Relaxed structures: Pnnm CrB4(100) on Fm-3m Rh2P(100)

2 cells of CrB4(100) on 2 of Rh2P(100), with [001] along [001]; the film is strained by +0.9% and −3.4% in the plane and +0.6% along its normal. The learned potential PET-MAD placed the film on the substrate, for up to three pairs of terminations. DFT then relaxed up to 6 Å on each side of the interface, with the rest of the substrate held and the rest of the film rigid, and the same atoms of each slab alone.

The interface (40 B, 10 Cr, 10 P and 20 Rh atoms), relaxed in r2SCAN+rVV10:
80
Lattice="3.8877 3.8877 0 -3.8877 3.8877 0 0 0 38.4" pbc="T T F"
P -1.943 1.945 6.771
P 1.945 1.945 6.771
Rh 0.001 1.944 7.979
Rh -1.942 3.889 7.979
Rh 1.946 3.889 7.979
Rh 0.001 5.831 7.979
P 0.001 0 9.364
P 0.001 3.888 9.364
Rh 0 1.942 10.726
Rh -1.944 3.887 10.726
Rh 1.943 3.887 10.726
Rh 0 5.83 10.726
P -1.944 1.944 12.089
P 1.944 1.944 12.089
Rh 0 1.944 13.464
Rh -1.944 3.888 13.464
Rh 1.944 3.888 13.464
Rh 0 5.832 13.464
P -3.874 3.875 14.842
P -0.02 3.908 14.842
Rh -0.01 1.952 16.16
Rh 1.937 3.899 16.16
Rh -1.951 3.894 16.321
Rh -0.005 5.84 16.321
P -1.926 1.928 17.583
P 1.912 1.977 17.558
Rh 0.007 1.932 18.834
Rh 1.959 3.883 18.834
Rh -1.868 3.814 19.859
Rh 0.077 5.759 19.859
B 0.621 1.312 20.756
B 2.58 3.27 20.756
B -0.535 2.503 20.851
B 1.388 4.426 20.851
B -3.492 3.495 21.218
B -1.551 5.442 21.216
B -2.261 2.264 21.452
B -0.321 4.213 21.461
Cr -0.865 0.868 22.283
Cr 1.079 2.813 22.284
B -3.316 3.319 23.044
B -1.37 5.261 23.039
B -2.103 2.107 23.318
B -0.159 4.051 23.32
B 0.812 1.136 23.586
B 2.755 3.079 23.586
B -0.393 2.341 23.87
B 1.55 4.284 23.869
Cr -1.828 3.776 24.616
Cr 0.115 5.719 24.616
B 0.623 1.322 25.398
B 2.566 3.266 25.398
B -0.584 2.537 25.683
B 1.36 4.481 25.683
B -3.501 3.508 25.944
B -1.557 5.451 25.944
B -2.294 2.294 26.23
B -0.35 4.238 26.23
Cr -0.857 0.859 26.996
Cr 1.087 2.803 26.996
B -3.322 3.325 27.769
B -1.378 5.269 27.769
B -2.107 2.11 28.04
B -0.163 4.054 28.04
B 0.798 1.15 28.363
B 2.742 3.094 28.363
B -0.41 2.356 28.541
B 1.534 4.3 28.541
Cr -1.812 3.76 29.331
Cr 0.132 5.704 29.331
B 0.691 1.254 30.245
B 2.635 3.198 30.245
B -0.565 2.511 30.494
B 1.379 4.454 30.494
B -3.452 3.453 30.734
B -1.509 5.397 30.734
B -2.238 2.239 30.839
B -0.294 4.183 30.839
Cr -0.848 0.85 31.682
Cr 1.095 2.794 31.682

The strained slab of Pnnm CrB4(100) alone (40 B and 10 Cr atoms), relaxed in r2SCAN+rVV10:
50
Lattice="3.8877 3.8877 0 -3.8877 3.8877 0 0 0 24" pbc="T T F"
B 2.48 3.355 6.491
B 1.331 4.503 6.707
B 0.693 1.254 6.821
B -1.533 5.522 6.85
B 0.313 7.367 6.85
B -0.698 2.645 7.076
B -0.37 4.319 7.302
B 1.515 6.204 7.302
Cr 1.073 2.843 8.044
Cr 2.991 4.762 8.044
B -1.341 5.263 8.768
B 0.571 7.175 8.768
B -0.169 4.065 9.115
B 1.77 6.004 9.115
B 0.816 1.131 9.332
B 2.762 3.072 9.351
B -0.395 2.341 9.675
B 1.551 4.283 9.676
Cr -1.835 3.782 10.408
Cr 0.109 5.726 10.425
B 0.615 1.329 11.181
B 2.558 3.273 11.181
B -0.592 2.544 11.467
B 1.352 4.488 11.467
B -3.509 3.515 11.728
B -1.565 5.458 11.728
B -0.358 4.245 12.014
B 1.586 6.188 12.014
Cr -0.865 0.866 12.78
Cr 1.079 2.81 12.78
B -3.33 3.332 13.553
B -1.386 5.276 13.553
B -2.115 2.117 13.823
B -0.171 4.061 13.823
B 0.79 1.157 14.147
B 2.734 3.101 14.147
B -0.418 2.363 14.325
B 1.526 4.307 14.325
Cr -1.82 3.767 15.114
Cr 0.124 5.711 15.114
B 0.683 1.261 16.029
B 2.627 3.205 16.029
B -0.573 2.518 16.278
B 1.371 4.461 16.278
B -3.46 3.46 16.518
B -1.516 5.404 16.518
B -2.246 2.246 16.623
B -0.302 4.19 16.623
Cr -0.856 0.857 17.466
Cr 1.088 2.801 17.466

The interface (40 B, 10 Cr, 10 P and 20 Rh atoms), relaxed in r2SCAN+rVV10:
80
Lattice="3.8877 3.8877 0 -3.8877 3.8877 0 0 0 38.4" pbc="T T F"
P -1.943 1.945 7.033
P 1.945 1.945 7.033
Rh 0.001 1.944 8.242
Rh -1.942 3.889 8.242
Rh 1.946 3.889 8.242
Rh 0.001 5.831 8.242
P 0.001 0 9.627
P 0.001 3.888 9.627
Rh 0 1.942 10.989
Rh -1.944 3.887 10.989
Rh 1.943 3.887 10.989
Rh 0 5.83 10.989
P -1.944 1.944 12.352
P 1.944 1.944 12.352
Rh 0 1.944 13.726
Rh -1.944 3.888 13.726
Rh 1.944 3.888 13.726
Rh 0 5.832 13.726
P -3.867 3.867 15.089
P -0.015 3.904 15.094
Rh 0.015 1.934 16.372
Rh 1.953 3.868 16.375
Rh -1.934 3.873 16.598
Rh 0.02 5.823 16.597
P -1.862 1.865 17.845
P -1.62 5.513 18.203
Rh -0.32 0.325 18.564
Rh 0.757 3.121 18.683
Rh -1.716 3.606 19.475
Rh 0.285 5.601 19.473
Cr 0.341 1.58 20.641
Cr 2.308 3.546 20.639
B -1.014 2.965 21.475
B 0.922 4.902 21.475
B -2.245 4.188 21.579
B -0.3 6.133 21.578
B -1.286 1.285 21.905
B 0.659 3.228 21.914
B 1.896 1.991 22.132
B -0.056 0.055 22.158
Cr -2.545 2.545 23.04
Cr -0.6 4.488 23.035
B -1.132 1.132 23.79
B 0.813 3.075 23.785
B -3.807 3.808 24.006
B -1.862 5.75 24.001
B -0.89 2.836 24.314
B 1.052 4.777 24.314
B -2.099 4.042 24.587
B -0.155 5.987 24.588
Cr 0.361 1.582 25.368
Cr 2.305 3.526 25.368
B -1.076 3.018 26.135
B 0.868 4.962 26.135
B -2.282 4.233 26.421
B -0.338 6.177 26.421
B -1.311 1.316 26.682
B 0.633 3.26 26.682
B 1.84 2.046 26.968
B 3.783 3.99 26.968
Cr -2.555 2.557 27.734
Cr -0.612 4.501 27.734
B -1.123 1.125 28.475
B 0.821 3.069 28.475
B -3.791 3.794 28.787
B -1.847 5.738 28.787
B -0.886 2.833 29.029
B 1.058 4.777 29.029
B -2.077 4.022 29.371
B -0.133 5.966 29.371
Cr 0.352 1.592 30.129
Cr 2.295 3.535 30.129
B -1.11 3.053 30.874
B 0.834 4.997 30.874
B 0.549 3.336 31.154
B 2.493 5.28 31.154
B -2.281 4.224 31.289
B -0.337 6.167 31.289
B -0.047 0.047 31.409
B 1.897 1.99 31.409

The strained slab of Pnnm CrB4(100) alone (40 B and 10 Cr atoms), relaxed in r2SCAN+rVV10:
50
Lattice="3.8877 3.8877 0 -3.8877 3.8877 0 0 0 24" pbc="T T F"
Cr 0.354 1.588 6.63
Cr 2.297 3.532 6.631
B -1.048 2.989 7.441
B 0.896 4.933 7.441
B -2.258 4.2 7.547
B -0.314 6.144 7.547
B 0.631 3.254 7.802
B 2.575 5.198 7.802
B 1.875 2.01 8.079
B 3.819 3.954 8.079
Cr -0.612 4.498 8.996
Cr 1.332 6.442 8.996
B 0.798 3.088 9.74
B 2.741 5.032 9.74
B -1.88 5.767 9.947
B 0.064 7.711 9.947
B -0.901 2.843 10.261
B 1.043 4.787 10.261
B -2.113 4.055 10.54
B -0.169 5.999 10.54
Cr 0.349 1.593 11.322
Cr 2.293 3.536 11.322
B -1.088 3.028 12.09
B 0.856 4.972 12.09
B -2.294 4.244 12.376
B -0.35 6.187 12.376
B -1.323 1.326 12.636
B 0.621 3.27 12.636
B 1.827 2.056 12.922
B 3.771 4 12.922
Cr -2.568 2.568 13.688
Cr -0.624 4.511 13.688
B -1.135 1.136 14.43
B 0.809 3.079 14.43
B -3.803 3.804 14.742
B -1.86 5.748 14.742
B -0.898 2.844 14.984
B 1.046 4.788 14.984
B -2.089 4.033 15.326
B -0.145 5.976 15.326
Cr 0.34 1.602 16.084
Cr 2.283 3.546 16.084
B -1.122 3.064 16.828
B 0.822 5.007 16.828
B 0.537 3.347 17.109
B 2.48 5.291 17.109
B -2.293 4.234 17.244
B -0.349 6.178 17.244
B 1.885 2.001 17.364
B 3.829 3.945 17.364

The interface (40 B, 10 Cr, 10 P and 20 Rh atoms), relaxed in r2SCAN+rVV10:
80
Lattice="3.8877 3.8877 0 -3.8877 3.8877 0 0 0 38.4" pbc="T T F"
P -1.943 1.945 6.668
P 1.945 1.945 6.668
Rh 0.001 1.944 7.877
Rh -1.942 3.889 7.876
Rh 1.946 3.889 7.876
Rh 0.001 5.831 7.877
P 0.001 0 9.262
P 0.001 3.888 9.262
Rh 0 1.942 10.624
Rh -1.944 3.887 10.624
Rh 1.943 3.887 10.624
Rh 0 5.83 10.624
P -1.944 1.944 11.987
P 1.944 1.944 11.987
Rh 0 1.944 13.361
Rh -1.944 3.888 13.361
Rh 1.944 3.888 13.361
Rh 0 5.832 13.361
P 0 3.886 14.72
P 0.009 7.765 14.723
Rh 0.013 1.935 16.088
Rh -1.931 3.877 16.135
Rh 1.951 3.872 16.088
Rh 0.008 5.816 16.135
P 1.96 5.812 17.437
P 1.938 1.946 17.484
Rh -0.02 2.01 18.795
Rh 1.874 3.904 18.795
Rh -1.942 3.879 18.891
Rh 0.004 5.824 18.891
B 0.908 1.013 20.299
B 2.868 2.974 20.299
B -1.231 5.112 20.639
B 0.703 7.067 20.655
Cr 1.071 2.811 21.296
Cr 3.021 4.748 21.309
B -0.409 4.291 22.067
B 1.533 6.237 22.071
B -1.59 5.472 22.365
B 0.354 7.416 22.377
B -0.649 2.589 22.518
B 1.293 4.53 22.519
B 0.573 1.365 22.905
B 2.517 3.308 22.905
Cr -1.876 3.813 23.71
Cr 0.069 5.758 23.71
B -0.439 2.379 24.428
B 1.503 4.322 24.428
B 0.763 1.177 24.72
B 2.705 3.119 24.72
B -0.2 4.082 24.985
B 1.744 6.025 24.984
B -1.41 5.291 25.278
B 0.533 7.235 25.278
Cr 1.043 2.84 26.042
Cr 2.987 4.783 26.042
B -0.393 4.275 26.809
B 1.55 6.219 26.809
B -3.544 3.547 27.095
B -1.6 5.491 27.095
B -0.622 2.561 27.355
B 1.322 4.505 27.355
B 0.573 1.371 27.678
B 2.517 3.314 27.678
Cr -1.87 3.813 28.382
Cr 0.073 5.756 28.382
B -0.4 2.343 29.181
B 1.543 4.287 29.181
B 0.812 1.131 29.612
B 2.756 3.075 29.612
B -0.183 4.069 29.673
B 1.761 6.013 29.673
B -1.389 5.273 30.096
B 0.555 7.217 30.096
Cr 1.002 2.883 30.832
Cr 2.946 4.827 30.832
B -0.508 4.391 31.373
B 1.436 6.335 31.373
B -0.844 2.783 31.743
B 1.099 4.727 31.743

The strained slab of Pnnm CrB4(100) alone (40 B and 10 Cr atoms), relaxed in r2SCAN+rVV10:
50
Lattice="3.8877 3.8877 0 -3.8877 3.8877 0 0 0 25.6" pbc="T T F"
B -2.88 4.813 7.115
B -0.936 6.757 7.115
B -1.283 5.16 7.473
B 0.661 7.104 7.473
Cr 1.12 2.756 8.031
Cr 3.064 4.7 8.031
B -0.399 4.276 8.797
B 1.545 6.22 8.797
B -1.589 5.466 9.181
B 0.355 7.41 9.181
B -0.644 2.577 9.264
B 1.3 4.521 9.264
B 0.567 1.366 9.674
B 2.511 3.31 9.674
Cr -1.86 3.793 10.453
Cr 0.084 5.738 10.453
B -0.421 2.354 11.174
B 1.523 4.298 11.174
B 0.777 1.156 11.488
B 2.721 3.1 11.488
B -0.184 4.061 11.739
B 1.76 6.005 11.74
B -1.394 5.27 12.032
B 0.55 7.214 12.032
Cr 1.059 2.818 12.796
Cr 3.003 4.762 12.796
B -0.377 4.254 13.563
B 1.567 6.198 13.563
B -1.584 5.469 13.85
B 0.36 7.413 13.85
B -0.606 2.54 14.11
B 1.338 4.484 14.11
B 0.589 1.349 14.432
B 2.533 3.293 14.432
Cr -1.854 3.791 15.137
Cr 0.09 5.735 15.137
B -0.384 2.322 15.935
B 1.56 4.266 15.935
B 0.828 1.11 16.367
B 2.772 3.054 16.367
B -0.166 4.048 16.427
B 1.777 5.992 16.427
B -1.373 5.252 16.85
B 0.571 7.196 16.85
Cr 1.018 2.862 17.587
Cr 2.962 4.806 17.587
B -0.491 4.37 18.127
B 1.452 6.314 18.127
B -0.828 2.761 18.497
B 1.115 4.705 18.497
